Cs2Ga2Br5Cl (P1)

This crystal was modelled from CsGaCl3 (P-1; itself a constructed crystal) by replacing 83.3% of the Cl by Br in an ordered pattern.

Method
PBEsol: plane-wave DFT (our DFT code), gave the structure
HSE06: hybrid DFT (our DFT code), at the PBEsol geometry
DD-RSH-CAM: dielectric-dependent hybrid DFT (VASP), at the PBEsol geometry

Computing times, on virtual CPUs of a shared AMD EPYC server
Method | k-points | One run
PBEsol (our DFT code) | 4×4×3 | 85 s on 1 CPU
HSE06 (our DFT code) | 3×2×2 | 93 s on 1 CPU
DD-RSH-CAM (VASP) | 3×2×2 | not given
One run is the wall time to compute the 10-atom cell from scratch, at fixed geometry with those k-points, plus any analysis of its bands, orbitals and charges, which differs between methods. One run of DD-RSH-CAM (VASP) leaves out the run for its permittivity.

The formation energy's elemental references include the Br2 molecule. DD-RSH-CAM is a range-separated dielectric-dependent hybrid on PBE, with full exact exchange at short range and a share 1/ε∞ at long range. Its range is here the published mean, and isn't fitted. By the cell's electronic permittivity in r2SCAN, 1/ε∞ is 34.7%.

Properties
Property | Method and value
Band gap (eV) | PBEsol gives 3.08, HSE06 gives 4.23, DD-RSH-CAM gives 5.97
Formation energy (eV/atom) | PBEsol gives −1.409
Volume per atom (Å³) | PBEsol gives 37.71
Mean static permittivity | PBEsol gives 6.2
Bulk modulus (GPa) | PBEsol gives 7

In PBEsol the gap is direct; the valence edge is mainly Br p; the conduction edge is mainly Ga s and Br p. r2SCAN in our DFT code has no result, as it relaxes the crystal to another structure. r2SCAN in the program VASP has no result, as it relaxes the crystal to another structure.

Stability
At 0 K, PBEsol finds no imaginary vibration at the zone centre.

Structure
data_Cs2Ga2Br5Cl
_symmetry_space_group_name_H-M 'P1'
_symmetry_Int_Tables_number 1
_cell_length_a 6.47
_cell_length_b 7.393
_cell_length_c 8.568
_cell_angle_alpha 68.16
_cell_angle_beta 82.71
_cell_angle_gamma 89.14
loop_
_atom_site_label
_atom_site_fract_x
_atom_site_fract_y
_atom_site_fract_z
Br1 0.1866 0.2734 0.8348
Br2 0.8121 0.7194 0.1727
Br3 0.2489 0.8937 0.3408
Br4 0.7546 0.1051 0.6573
Cl1 0.2829 0.4559 0.2111
Br5 0.7124 0.5602 0.7825
Ga1 0.0762 0.6024 0.3558
Ga2 0.9361 0.3928 0.6397
Cs1 0.2122 0.7976 0.804
Cs2 0.7779 0.1995 0.2015